Relaxed structures: FeSi3 on amorphous Al2O3

The learned potential PET-MAD made the oxide and the electrode by melting and quenching. DFT then relaxed the atoms toward forces of 0.1 eV/Å.

A periodic stack of oxide and electrode (Al58Fe23O87Si67), relaxed in r2SCAN:
235
Lattice="10.5 0 0 0 10.5 0 0 0 27.4981" pbc="T T T"
O 8.079 8.59 0.047
Al 10.411 3.478 0.421
O 2.351 6.063 0.498
O 7.457 5.849 0.651
Al 0.722 6.502 0.723
O 4.799 1.852 1.13
O 1.685 3.318 1.069
O 4.594 4.766 1.11
O 9.558 2.055 1.203
O 7.018 3.361 1.304
O 10.321 5.066 1.339
O 7.168 0.353 1.393
O 2.84 9.701 1.391
Al 5.387 0.042 1.474
Al 10.4 0.502 1.611
Al 7.877 1.901 1.742
Al 7.75 9.148 1.751
Al 5.341 3.337 1.908
Al 3.27 5.67 1.906
O 5.968 8.771 1.933
O 0.714 7.802 1.973
O 1.288 1.163 2.37
Al 7.434 6.026 2.43
O 9.419 9.737 2.399
Al 2.245 8.473 2.505
O 3.537 7.307 2.631
O 8.23 7.599 2.637
Al 1.803 2.993 2.818
Al 2.832 0.471 2.95
O 4.603 0.108 3.114
Al 9.993 4.821 3.075
O 8.27 4.691 3.244
Al 5.188 7.752 3.163
Al 9.855 8.009 3.222
O 2.542 4.741 3.253
O 5.925 6.165 3.305
O 7.866 1.958 3.457
O 5.699 3.527 3.603
O 3.056 2.102 3.679
O 0.271 3.38 3.691
O 10.249 6.318 3.814
O 1.98 9.602 3.912
Al 7.492 3.509 4.345
O 5.187 8.57 4.741
Al 5.204 4.801 4.765
Al 5.235 10.355 4.767
O 10.026 0.665 4.932
Al 8.275 1.063 4.94
O 10.257 8.4 4.967
Al 2.642 5.176 5.084
O 4.09 6.207 5.126
O 6.828 0.243 5.228
Al 10.466 2.43 5.214
Al 0.679 9.851 5.226
Al 3.142 2.229 5.471
O 8.745 2.749 5.555
O 3.794 3.857 5.565
O 6.725 4.506 5.622
Al 10.332 6.628 5.572
O 3.848 0.558 5.717
O 1.489 2.328 5.946
O 1.348 5.888 5.896
Al 4.716 7.526 6.096
O 8.938 6.157 6.429
Al 7.485 5.421 6.948
O 5.991 6.62 6.955
O 1.218 9.98 6.957
O 3.79 8.508 7.157
Al 3.197 10.177 7.192
Si 0.198 10.015 8.444
Si 8.286 0.514 8.479
Si 5.883 0.356 8.616
Si 5.585 6.19 8.572
Fe 3.854 1.171 8.946
Si 4.875 3.283 9.114
Si 3.254 5.355 9.12
Fe 4.002 7.693 9.275
Si 2.169 2.671 9.431
Fe 7.022 4.66 9.387
Si 9.316 4.473 9.498
Si 6.244 8.54 9.547
Si 7.558 2.455 9.568
Si 7.89 6.859 9.555
Si 1.849 7.192 9.652
Si 2.779 9.776 9.671
Fe 1.04 4.942 9.932
Si 0.548 0.958 10.341
Si 10.123 6.896 10.394
Fe 0.643 9.004 10.392
Fe 7.119 0.055 10.613
Si 4.621 0.314 10.87
Si 8.949 9.25 10.947
Si 4.867 4.577 11.227
Si 8.956 1.379 11.264
Fe 4.041 2.456 11.26
Fe 3.181 6.172 11.334
Si 7.089 5.592 11.421
Si 4.898 7.698 11.43
Si 2.425 4.029 11.487
Fe 7.141 7.928 11.607
Si 6.223 2.111 11.75
Fe 8.202 3.517 11.721
Si 10.458 4.063 11.721
Fe 3.071 9.012 11.718
Si 2.27 0.852 12.027
Si 1.479 7.299 12.225
Fe 9.77 7.844 12.584
Si 6.342 9.77 12.61
Si 9.313 5.61 12.964
Fe 5.493 6.05 12.956
Si 1.073 9.447 12.998
Fe 7.662 1.042 13.112
Si 3.742 2.447 13.39
Si 1.273 2.998 13.441
Si 7.05 4.407 13.552
Si 3.13 5.77 13.586
Si 7.407 7.505 13.732
Si 3.888 9.775 13.699
Si 9.129 9.852 13.663
Si 9.533 2.109 13.782
Fe 0.905 0.88 14.122
Fe 2.524 7.987 14.295
Si 4.665 7.527 14.47
Si 0.402 7.17 14.554
Si 5.799 0.276 14.767
Si 0.712 4.818 14.865
Si 4.989 4.853 14.886
Fe 2.923 3.843 14.953
Fe 3.594 1.093 15.128
Si 7.558 1.947 15.202
Si 8.399 5.73 15.232
Fe 8.888 8.071 15.343
Si 2.084 9.884 15.399
Fe 6.301 6.612 15.546
Si 9.304 3.611 15.787
Fe 6.884 3.978 15.83
Si 10.149 10.2 15.787
Si 1.6 2.064 15.931
Si 4.928 2.696 16.058
Si 6.935 9.147 16.196
Si 2.916 7.312 16.469
Fe 0.825 8.302 16.579
Si 2.862 4.907 16.943
Fe 0.733 3.962 16.982
Si 8.256 0.527 17.066
Si 0.647 6.156 17.181
Si 5.262 7.772 17.23
Si 3.174 0.751 17.509
Si 6.217 5.425 17.596
Si 9.242 7.941 17.662
Si 7.492 2.721 17.756
Si 2.235 9.2 18.228
Si 0.014 10.033 18.244
Si 1.164 1.893 18.29
Si 5.102 1.982 18.383
Si 9.533 4.151 18.408
Si 4.214 4.086 18.676
Si 8.15 5.994 18.812
Si 3.909 7.837 19.123
O 3.255 4.195 20.206
O 7.883 5.563 20.538
Al 3.365 5.965 20.642
O 4.383 8.743 20.576
Al 9.498 4.521 20.841
O 7.41 10.372 20.958
O 6.923 7.95 21.245
O 10.063 8.486 21.206
Al 5.904 9.427 21.181
O 0.635 3.74 21.328
O 8.774 2.874 21.36
Al 2.333 3.151 21.474
Al 6.557 6.24 21.543
O 2.295 7.166 21.495
Al 8.462 8.939 21.501
O 1.303 1.439 21.629
O 4.833 5.862 21.666
Al 7.759 1.466 21.767
Al 0.574 7.366 22.02
Al 10.288 2.188 22.115
O 10.193 5.805 22.077
Al 3.589 8.408 22.233
O 6.323 1.838 22.582
O 3.393 2.079 22.603
O 9.216 0.775 22.664
O 5.093 9.719 22.704
O 2.482 4.661 22.804
Al 2.205 0.762 22.937
O 2.403 9.511 22.894
Al 0.697 4.675 23.09
O 6.96 6.078 23.32
O 8.277 8.819 23.288
Al 4.918 2.334 23.411
Al 3.929 5.474 23.51
O 0.169 3.04 23.635
O 3.952 7.323 23.576
O 5.149 4.067 23.712
O 0.728 7.589 23.861
Al 7.27 7.655 24.123
Al 8.992 10.304 24.148
Al 6.722 4.59 24.334
Al 5.723 10.197 24.292
O 8.039 3.423 24.423
O 1.343 0.439 24.492
Al 1.539 9.099 24.466
O 7.347 0.267 24.689
O 10.47 5.195 24.737
O 4.858 1.192 24.838
O 5.889 8.494 24.887
Al 9.833 3.518 25.139
Al 10.089 6.855 25.116
O 10.039 9.282 25.2
Al 7.74 1.869 25.286
O 3.764 5.757 25.322
O 9.444 1.403 25.387
Al 4.283 7.538 25.38
O 8.238 7.01 25.46
O 2.874 8.805 25.776
Al 0.605 1.01 26.033
O 6.331 4.863 26.048
O 0.77 2.876 26.329
O 3.979 3.277 26.517
O 6.71 2.326 26.568
Al 5.034 1.732 26.695
Al 4.613 5.127 26.742
O 2.34 1.003 26.822
O 9.073 3.901 26.779
O 0.025 7.321 26.815
O 5.268 7.019 26.864
Al 9.696 8.92 26.897
Al 7.075 7.142 26.98
Al 2.427 2.749 27.091
Al 3.156 9.973 27.154
O 4.863 10.413 27.19
Al 7.409 4.164 27.285
O 0.068 10.362 27.448

A periodic stack of oxide and electrode (Al58Fe23O87Si67), relaxed in r2SCAN:
235
Lattice="10.5 0 0 0 10.5 0 0 0 27.883" pbc="T T T"
O 6.173 3.42 0.164
Al 2.877 5.685 0.282
O 8.989 4.494 0.354
O 6.463 5.905 0.358
Al 0.293 0.288 0.466
Al 5.766 1.705 0.46
O 4.004 1.252 0.587
O 2.893 3.977 0.557
O 1.75 9.687 0.839
Al 3.548 10.01 0.768
O 1.033 5.934 0.922
Al 2.695 2.389 0.999
Al 1.16 7.785 1.038
Al 7.338 4.525 1.065
O 9.856 8.225 1.129
Al 5.717 7.427 1.188
Al 10.147 5.149 1.56
O 4.13 6.448 1.573
O 4.942 9.268 1.59
O 10.126 0.988 1.915
O 6.211 1.322 2.112
O 9.043 6.19 2.484
O 6.67 7.488 2.635
O 7.993 9.692 2.558
Al 6.253 10.062 2.635
O 2.308 2.142 2.711
O 0.203 3.909 2.683
O 7.351 4.114 2.737
O 1.954 7.596 2.686
Al 8.656 8.014 2.847
Al 0.527 2.17 2.885
Al 3.313 6.418 3.19
Al 9.172 0.236 3.53
Al 6.631 2.627 3.468
O 2.677 4.84 3.711
O 10.056 8.985 3.742
Al 8.033 5.506 3.855
O 7.933 1.509 3.95
O 4.925 2.9 3.996
Al 0.925 7.971 4.019
Al 3.084 3.052 4.182
O 5.795 9.466 4.228
O 0.054 1.237 4.27
Al 0.763 4.73 4.287
Al 6.103 7.574 4.402
O 8.175 7.33 4.535
O 6.322 5.755 4.622
O 4.088 7.367 4.557
O 9.398 4.745 4.757
O 0.884 6.437 4.892
O 1.368 3.262 5.104
O 1.598 8.899 5.331
O 6.998 3.219 5.445
O 3.49 1.84 5.615
O 8.906 10.466 5.654
Al 7.956 1.562 5.765
Al 0.362 1.987 5.828
Al 5.184 2.516 5.827
Al 3.155 8.214 5.845
Al 10.445 9.643 5.946
Al 5.724 9.812 5.956
Al 6.361 4.805 6.092
O 6.2 0.989 6.194
Al 8.144 7.418 6.317
O 6.519 8.218 6.281
O 3.947 9.7 6.431
O 9.341 2.625 6.497
Al 9.227 4.443 6.493
O 1.041 0.522 6.616
O 9.87 8.008 6.642
Al 0.652 6.688 6.703
Al 2.854 0.692 6.789
O 4.982 4.024 6.752
O 7.834 5.618 6.816
O 2.396 7.157 7.14
O 0.087 5.176 7.235
Si 3.091 6.909 8.729
Si 8.169 0.982 8.838
Si 2.79 2.267 8.751
Si 3.988 4.76 9.306
Si 4.388 8.742 9.426
Si 3.955 0.506 9.854
Si 0.65 2.747 9.867
Si 0.359 7.107 9.961
Si 8.602 8.123 10.033
Si 9.713 10.4 10.12
Si 6.35 1.188 10.219
Fe 4.673 2.711 10.163
Si 6.837 3.496 10.59
Fe 2.413 8.047 10.584
Si 1.482 10.093 10.588
Fe 8.935 2.248 10.698
Si 6.302 8.708 10.844
Si 2.342 4.063 10.852
Fe 2.408 1.646 11.125
Si 9.352 4.362 11.101
Si 7.073 6.385 11.151
Si 3.476 6.302 11.335
Fe 5.305 4.969 11.359
Fe 7.797 10.298 11.444
Fe 9.373 6.512 11.71
Si 0.296 1.43 11.948
Fe 4.816 0.672 12.013
Si 3.985 9.107 11.953
Si 0.819 7.903 12.22
Si 4.137 2.991 12.328
Si 0.548 5.084 12.576
Si 8.087 8.24 12.584
Si 7.898 2.063 12.733
Si 10.006 9.82 12.748
Fe 2.824 4.887 12.96
Fe 9.906 3.177 13.148
Si 6.463 3.929 13.104
Si 2.771 0.759 13.166
Si 1.659 2.91 13.33
Fe 3 7.624 13.316
Si 6.578 0.038 13.407
Si 8.56 5.235 13.423
Si 4.862 6.061 13.391
Fe 0.597 0.672 14.324
Si 4.876 1.427 14.285
Si 1.618 6.297 14.409
Fe 4.687 3.759 14.543
Si 1.944 9.213 14.46
Fe 6.684 5.577 14.738
Si 7.043 7.936 14.675
Si 9.274 1.905 14.902
Fe 2.811 2.024 15.093
Si 4.42 8.126 15.169
Si 2.511 4.25 15.342
Si 9.606 4.286 15.383
Fe 5.89 9.961 15.524
Si 9.888 9.744 15.577
Si 6.608 3.55 15.808
Si 4.869 5.472 16.003
Si 3.588 0.11 16.076
Fe 0.8 5.614 16.311
Si 9.573 6.948 16.428
Si 7.693 0.567 16.477
Si 1.131 1.476 16.524
Fe 8.177 8.665 16.534
Si 4.225 2.819 16.632
Fe 1.405 9.711 16.563
Fe 8.448 2.749 16.75
Si 2.266 7.588 16.672
Si 6.983 6.477 16.881
Fe 2.076 3.343 17.403
Si 6.011 8.652 17.35
Si 5.355 0.652 17.548
Fe 4.461 6.994 17.48
Si 10.357 3.598 17.746
Si 2.575 5.544 17.95
Fe 6.037 2.819 17.956
Si 10.232 8.807 17.984
Si 7.714 4.486 18.188
Si 2.702 10.283 18.366
Si 0.353 6.49 18.554
Si 8.229 1.664 18.732
Si 8.098 9.718 18.662
Si 5.408 5.147 18.846
Si 3.889 3.378 18.975
Si 2.125 1.925 19.187
Si 4.093 8.556 19.169
Si 9.58 4.739 19.665
Si 5.937 9.998 19.712
Si 6.058 1.931 19.946
O 1.004 1.894 20.461
O 3.497 8.085 20.748
Al 10.293 0.712 21.107
O 6.564 6.831 21.05
Al 6.1 4.92 21.247
O 0.626 9.568 21.228
O 1.813 4.667 21.27
O 5.965 2.865 21.365
Al 0.497 5.87 21.611
Al 4.96 7.336 21.589
O 9.616 7.08 21.737
Al 2.091 8.732 21.683
O 8.907 10.388 21.834
Al 0.738 3.218 21.935
O 4.523 5.582 21.898
Al 7.9 6.773 22.168
Al 9.602 8.832 22.279
O 9.964 1.971 22.435
Al 3.229 4.37 22.389
O 1.666 7.15 22.381
O 6.669 0.518 22.67
O 7.292 5.18 22.736
O 5.26 8.621 22.729
O 2.265 2.801 22.759
O 0.056 4.673 22.968
Al 8.358 1.198 23.09
Al 5.737 1.986 23.057
O 7.994 8.245 23.121
O 2.562 9.694 23.127
O 4.543 3.347 23.509
Al 6.886 9.514 23.619
O 4.395 0.832 23.838
O 7.328 2.622 23.756
O 10.447 9.113 23.829
Al 4.26 9.474 23.888
O 2.962 5.232 24.007
Al 2.268 6.801 23.998
Al 3.148 2.046 24.055
Al 7.346 4.287 24.269
Al 1.298 10.13 24.317
O 8.218 0.152 24.63
Al 10.479 5.003 24.646
O 3.371 7.959 24.771
O 1.61 1.246 24.861
O 0.731 6.596 24.903
O 5.776 9.347 25.015
Al 4.129 4.406 25.07
O 8.785 4.795 25.209
Al 10.392 8.123 25.31
O 5.968 4.566 25.395
O 3.211 2.961 25.636
O 1.28 9.193 25.866
O 0.502 3.87 25.961
Al 1.601 2.487 26.18
Al 8.214 0.738 26.295
O 9.094 7.734 26.288
Al 2.801 8.439 26.356
O 8.738 2.297 26.556
Al 9.321 3.836 26.634
O 4.009 5.425 26.665
Al 5.826 9.532 26.732
O 4.057 9.472 27.015
O 6.526 0.639 27.1
Al 5.603 4.879 27.105
O 9.332 10.269 27.358
O 2.398 7.38 27.618
Al 8.688 8.588 27.707
O 1.343 1.717 27.768
O 6.827 8.488 27.791

A periodic stack of oxide and electrode (Al58Fe23O87Si67), relaxed in r2SCAN:
235
Lattice="10.5 0 0 0 10.5 0 0 0 27.8711" pbc="T T T"
O 1.253 5.368 0.043
O 4.091 5.615 0.131
O 10.368 7.838 0.064
O 4.759 2.767 0.184
O 6.11 0.295 0.408
O 7.549 8.592 0.376
Al 5.224 4.382 0.631
O 6.896 4.668 0.555
O 4.271 8.891 0.728
O 0.463 2.201 0.779
Al 0.659 3.962 1.022
Al 2.652 5.804 1.242
O 0.588 10.119 1.245
Al 5.748 1.685 1.256
O 1.766 7.341 1.704
Al 7.88 4.06 1.822
Al 0.325 8.396 1.789
O 7.375 2.298 1.917
O 2.233 4.154 1.938
O 9.646 4.479 1.926
Al 7.639 8.273 2.104
Al 0.686 1.114 2.191
Al 4.508 8.214 2.289
O 4.864 4.299 2.388
O 6.096 7.42 2.37
O 9.246 7.533 2.446
O 4.668 1.715 2.702
O 3.743 6.628 2.746
Al 3.398 3.154 2.87
Al 8.072 1.047 2.987
O 2.219 1.48 2.961
Al 5.612 5.791 3.03
O 7.515 9.818 3.066
O 7.528 5.24 3.194
Al 9.488 5.853 3.205
O 9.823 1.14 3.298
Al 3.62 0.522 3.465
Al 2.092 7.201 3.496
O 4.101 9.319 3.61
O 0.714 6.04 3.698
O 0.979 8.706 3.657
O 7.766 1.68 4.589
O 2.96 3.514 4.617
O 5.56 5.754 4.75
O 7.544 7.598 4.876
Al 7.496 9.277 4.857
O 9.252 5.578 5.044
Al 7.381 5.878 5.073
Al 0.172 9.274 5.111
O 3.737 0.684 5.223
Al 9.523 1.255 5.247
O 2.524 6.749 5.207
O 9.062 9.947 5.285
O 10.213 2.883 5.519
Al 0.743 6.293 5.472
O 0.798 0.348 5.663
Al 1.404 3.402 5.689
Al 4.536 9.507 5.712
O 6.225 10.239 5.723
Al 4.2 6.348 5.76
Al 6.812 1.421 6.025
Al 3.963 3.139 6.081
O 0.092 7.84 6.217
O 4.813 7.885 6.17
Al 2.359 0.664 6.365
Al 9.389 4.343 6.401
O 0.821 4.87 6.428
O 5.615 2.632 6.474
O 7.45 4.701 6.479
O 4.308 4.787 6.715
O 2.434 2.39 6.766
O 8.359 1.547 6.958
O 3.142 9.695 7.02
Al 5.969 4.307 7.465
Si 9.939 8.072 7.838
Si 8.687 1.936 8.574
Si 2.883 9.243 8.669
Si 5.858 7.015 8.926
Si 0.659 9.741 8.918
Si 9.515 4.231 8.961
Si 7.951 7.96 9.206
Si 4.47 2.559 9.438
Si 3.3 4.76 9.416
Si 0.25 1.38 9.489
Si 0.035 6.565 9.486
Si 4.446 0.152 9.723
Si 7.801 5.614 9.838
Fe 5.548 4.904 9.919
Si 7.253 0.553 9.979
Si 2.371 7.201 10.115
Fe 5.986 9.023 10.103
Fe 1.234 4.836 10.244
Si 2.052 2.662 10.413
Si 0.381 8.641 10.947
Fe 9.067 7.206 11.15
Si 6.06 2.108 11.237
Si 5.293 7.02 11.205
Si 9.311 0.841 11.312
Fe 3.466 5.801 11.448
Si 9.846 5.12 11.492
Si 7.712 8.982 11.504
Fe 3.847 1.54 11.572
Si 4.363 3.792 11.723
Si 3.954 9.32 11.682
Si 6.759 4.273 11.905
Fe 2.151 7.95 12.317
Si 1.502 5.626 12.444
Si 8.79 3.062 12.49
Si 7.336 6.719 12.583
Fe 2.32 3.559 12.653
Fe 9.545 9.509 12.682
Si 1.399 10.144 12.815
Si 5.28 0.427 12.865
Si 0.63 2.033 12.95
Fe 5.865 8.639 12.87
Si 10.457 7.382 13.069
Si 3.999 7.122 13.323
Fe 10.368 4.184 13.616
Si 8.582 0.845 13.737
Si 3.039 1.602 13.668
Si 7.785 9.053 14.135
Si 3.733 4.283 14.39
Si 6.157 4.776 14.386
Si 9.092 5.861 14.478
Si 1.952 8.476 14.516
Fe 6.438 0.35 14.704
Fe 7.067 6.91 14.813
Si 10.387 10.033 14.804
Si 1.508 3.267 14.893
Si 5.296 8.557 14.992
Fe 1.974 0.244 15.096
Fe 9.524 7.98 15.148
Fe 10.175 1.877 15.197
Si 5.511 2.448 15.165
Fe 4.472 6.217 15.415
Si 4.25 0.303 15.661
Si 9.233 3.853 15.709
Si 7.837 1.845 15.757
Fe 3.363 2.442 15.909
Si 2.325 6.572 15.955
Fe 3.432 8.645 16.211
Fe 8.687 10.312 16.36
Fe 6.895 3.702 16.462
Si 0.183 6.576 16.706
Si 1.403 1.643 16.848
Si 4.589 4.213 16.813
Fe 8.668 5.749 16.777
Si 6.396 5.894 16.837
Si 7.891 7.987 16.782
Si 6.486 10.065 16.848
Fe 5.681 7.977 17.134
Si 1.766 9.771 17.246
Si 10.159 8.863 17.418
Si 9.661 1.698 17.574
Si 3.838 6.669 17.733
Si 4.208 1.595 18.097
Si 6.468 2.232 18.124
Si 2.704 3.386 18.196
Si 8.43 3.906 18.232
Si 3.928 9.745 18.181
Si 7.856 0.343 18.65
Si 9.114 7.132 18.862
Si 7.061 8.54 19.111
Si 4.819 8.048 19.389
Al 7.89 3.992 20.731
O 2.32 5.263 20.899
O 4.189 7.867 20.985
O 5.653 0.021 21.098
O 9.349 3.272 21.077
O 1.246 7.933 21.155
Al 2.626 6.886 21.255
O 6.403 3.046 21.434
O 1.223 2.391 21.559
Al 9.186 6.949 21.619
O 7.93 5.594 21.695
O 2.915 10.314 21.69
O 0.066 0.154 21.78
O 3.58 2.844 21.802
Al 6.599 1.231 21.868
Al 2.045 3.907 21.855
Al 1.34 9.482 21.883
Al 4.514 9.494 21.854
Al 10.003 1.987 21.98
O 8.301 1.025 22.147
O 8.57 8.492 22.056
Al 2.555 1.45 22.228
Al 4.977 3.717 22.291
O 5.176 5.484 22.45
Al 9.095 10.018 22.584
Al 6.861 5.454 23.094
O 2.848 6.913 23.058
O 10.143 6.589 23.176
O 5.92 1.06 23.507
O 4.793 8.9 23.526
Al 4.595 6.943 23.589
O 1.244 9.068 23.622
O 10.131 2.664 23.704
O 2.001 4.076 23.681
Al 1.249 7.323 23.717
O 2.005 1.167 23.896
O 7.241 3.919 23.9
O 6.474 6.881 24.037
O 4.786 3.499 24.062
O 9.533 10.289 24.302
Al 8.781 3.332 24.62
Al 6.136 2.45 24.654
Al 1.243 2.634 24.688
Al 3.402 4.309 24.766
Al 5.295 10.35 24.797
Al 0.843 10.444 24.767
Al 9.671 6.296 24.93
O 4.063 5.951 25.123
O 7.808 2.003 25.37
O 9.35 4.72 25.445
O 0.814 6.775 25.366
Al 6.97 7.882 25.364
O 6.965 9.7 25.404
Al 8.429 0.363 25.566
O 5.038 1.483 25.713
O 8.658 7.569 25.76
O 0.475 1.527 25.866
O 2.721 3.17 25.935
O 4.452 9.588 26.169
O 1.351 9.69 26.315
Al 4.241 6.79 26.678
O 5.814 7.557 26.652
Al 3.73 1.949 26.804
O 2.742 7.637 27.01
O 9.303 10.342 27.002
Al 1.124 6.95 27.081
Al 2.984 9.488 27.133
Al 8.995 8.624 27.237
Al 0.692 0.606 27.396
O 2.711 0.754 27.609
Al 5.76 9.255 27.57

A periodic stack of oxide and electrode (Al58Fe23O87Si67), relaxed in r2SCAN:
235
Lattice="10.5 0 0 0 10.5 0 0 0 28.4581" pbc="T T T"
O 8.242 9.83 0.213
Al 4.143 1.305 0.344
O 4.97 2.879 0.337
O 6.107 7.566 0.539
Al 9.797 5.31 0.593
Al 10.158 9.662 0.658
O 5.397 10.461 0.675
O 9.307 3.542 0.766
O 1.564 9.551 0.836
Al 2.719 5.678 0.872
Al 4.661 8.688 0.873
O 10.29 0.869 0.994
Al 6.522 3.308 1.034
Al 7.057 0.159 1.19
O 0.972 5.278 1.186
O 8.57 6.236 1.265
O 3.337 7.239 1.382
Al 1.655 0.861 1.53
O 7.439 1.884 1.611
Al 6.968 6.452 1.75
Al 9.538 2.161 1.901
O 6.116 4.801 2.018
O 3.436 1.348 2.136
O 9.876 8.704 2.114
O 3.075 4.646 2.355
O 0.9 2.504 2.458
O 4.5 9.043 2.639
Al 1.343 4.218 2.66
O 7.27 9.9 2.813
Al 4.659 4.857 3.141
Al 3.561 7.629 3.093
O 1.239 0.076 3.224
Al 8.48 8.6 3.214
O 7.283 7.282 3.307
Al 0.664 8.921 3.351
O 9.225 1.761 3.623
Al 4.005 1.913 3.703
O 4.729 6.482 3.721
Al 5.672 9.725 3.799
O 5.536 0.987 3.931
O 1.955 7.757 3.851
Al 0.803 1.557 4.118
O 0.432 4.519 4.057
Al 7.457 1.352 4.177
O 4.675 3.546 4.324
O 9.755 8.623 4.492
O 2.506 2.295 4.696
Al 6.299 7.094 4.865
O 5.56 8.633 5.087
O 7.056 2.727 5.226
O 7.837 0.058 5.274
O 2.482 5.454 5.583
O 6.205 5.505 5.644
Al 1.896 7.094 5.598
O 0.467 0.682 5.675
Al 0.188 4.863 5.727
Al 2.712 3.745 5.874
Al 5.718 3.825 5.903
O 7.874 7.207 6.027
O 0.229 6.623 6.08
Al 9.472 7.863 6.099
Al 9.255 0.241 6.155
O 9.028 4.516 6.218
O 2.142 8.608 6.403
Al 8.128 3.054 6.59
O 1.083 3.492 6.663
Al 1.148 9.903 6.823
Al 7.639 5.588 6.853
O 4.166 3.749 7.009
O 9.924 9.329 7.031
O 9.195 1.77 7.083
O 6.844 3.917 7.401
Al 0.369 2.194 7.647
O 1.457 0.672 8.042
Si 4.295 4.532 8.624
Si 4.286 8.734 8.649
Si 5.469 0.195 8.903
Si 8.681 6.188 9.054
Si 5.385 6.617 9.159
Si 1.921 0.892 9.725
Si 7.694 10.391 9.882
Si 10.375 2.323 10.03
Si 2.621 5.454 9.978
Si 8.727 8.266 10.003
Si 4.07 1.68 10.168
Si 8.056 3.304 10.321
Si 0.204 5.201 10.294
Si 3.027 7.757 10.575
Fe 7.035 6.729 10.715
Si 6.108 4.667 10.792
Fe 3.831 9.928 10.782
Fe 4.064 3.731 10.899
Si 5.482 8.376 11.215
Fe 8.448 1.402 11.305
Fe 4.563 6.285 11.448
Si 6.045 0.235 11.631
Si 10.48 8.185 11.619
Si 1.482 10.055 11.617
Si 8.66 5.521 11.674
Fe 9.963 3.57 11.819
Si 1.738 4.045 12.036
Si 10.466 1.359 12.43
Si 5.478 2.8 12.386
Fe 0.268 6.055 12.52
Si 7.471 7.809 12.675
Si 2.693 6.784 12.944
Si 7.866 3.352 13.001
Si 4.059 4.689 13.03
Fe 6.604 5.476 13.061
Si 3.51 9.929 13.104
Si 8.546 10.408 13.135
Fe 6.767 1.312 13.482
Si 5.194 7.353 13.452
Fe 9.485 8.398 13.688
Si 10.257 4.071 14.007
Si 8.89 6.268 14.021
Fe 2.031 4.936 14.188
Si 4.694 1.235 14.417
Si 1.287 9.272 14.543
Fe 3.47 8.249 14.609
Si 0.759 6.821 14.709
Si 10.397 0.973 14.823
Fe 8.209 4.5 15.114
Si 7.97 2.256 15.233
Si 6.06 5.107 15.232
Si 3.645 3.712 15.354
Si 7.999 8.72 15.377
Si 6.783 0.274 15.556
Si 3.087 6.292 15.809
Si 5.347 8.722 15.766
Si 1.206 3.901 15.919
Fe 9.475 7.174 16.121
Si 3.062 1.499 16.246
Fe 9.925 2.61 16.226
Si 3.136 9.602 16.39
Fe 1.128 0.162 16.494
Fe 1.567 7.987 16.509
Fe 4.946 0.422 16.928
Si 9.328 5.078 16.992
Si 9.979 9.217 16.991
Si 7.261 3.938 17.105
Fe 4.802 4.832 17.079
Fe 7.413 1.639 17.421
Si 5.858 6.971 17.413
Si 0.82 6.243 17.468
Si 5.356 2.595 17.558
Si 1.157 2.045 17.7
Fe 0.587 4.152 18.067
Si 8.143 7.02 18.106
Si 4.823 8.954 18.283
Si 2.76 4.059 18.411
Si 9.289 2.562 18.632
Si 2.575 8.276 18.558
Si 6.336 0.151 18.896
Si 8.478 9.468 18.872
Si 1.623 0.007 18.969
Si 3.708 1.437 18.959
Fe 8.43 4.794 19.043
Si 4.139 6.023 19.054
Si 6.272 5.062 19.182
Fe 4.584 3.533 19.535
Si 7.017 2.742 19.571
Si 9.982 0.498 19.914
Al 0.449 4.591 20.439
O 9.487 5.614 20.653
Si 5.494 1.323 20.816
O 0.814 3.126 21.463
O 3.982 3.868 21.482
O 1.282 5.857 21.514
Al 10.252 6.957 21.483
O 9.833 0.597 21.617
O 0.528 8.556 21.612
Al 2.554 2.866 22.052
O 2.558 1.151 22.156
O 6.759 5.686 22.175
Al 10.011 2.265 22.345
Al 5.16 4.868 22.374
O 8.894 7.791 22.427
O 8.672 3.319 22.497
Al 9.608 9.512 22.667
Al 2.434 5.71 22.863
O 4.164 6.276 22.903
O 3.342 9.127 22.863
Al 1.65 8.673 22.972
Al 3.864 0.478 23.099
Al 7.481 7.024 23.11
Al 7.643 4.444 23.183
O 2.362 4.01 23.427
O 6.038 3.773 23.582
O 6.285 8.19 23.624
O 8.236 10.227 23.633
Al 4.47 7.964 23.707
O 1.781 7.073 23.781
O 0.448 9.57 23.92
O 10.17 1.916 24.087
O 3.989 2.036 24.098
O 8.12 5.794 24.33
O 4.91 10.161 24.429
Al 6.67 9.878 24.461
Al 5.582 2.455 24.728
Al 8.722 1.14 24.94
O 6.922 1.328 25.01
Al 3.136 3.547 25.014
O 0.142 4.927 25.147
Al 0.172 3.16 25.294
O 2.858 5.318 25.44
Al 1.31 6.328 25.402
O 10.368 7.452 25.438
O 4.086 7.916 25.434
Al 0.185 9.237 25.673
O 1.799 2.567 25.828
Al 9.189 6.171 25.785
O 4.733 3.445 25.956
O 9.177 10.225 25.952
O 9.204 2.594 26.227
Al 4.549 9.584 26.228
O 6.377 9.152 26.367
O 1.718 9.978 26.354
Al 3.691 6.457 26.545
Al 2.378 1.116 26.727
O 5.484 6.033 26.714
O 8.091 7.377 26.715
O 4.108 0.731 26.858
O 1.996 7.093 27.003
Al 8.519 9.069 27.119
Al 6.405 7.428 27.156
O 9.418 5.183 27.31
Al 5.14 4.284 27.439
Al 8.65 3.609 27.525
O 10.328 8.789 27.584
Al 1.956 8.743 27.746
O 3.833 8.778 27.769
O 6.958 3.922 27.865
O 3.647 5.164 27.986
O 2.341 1.5 28.432
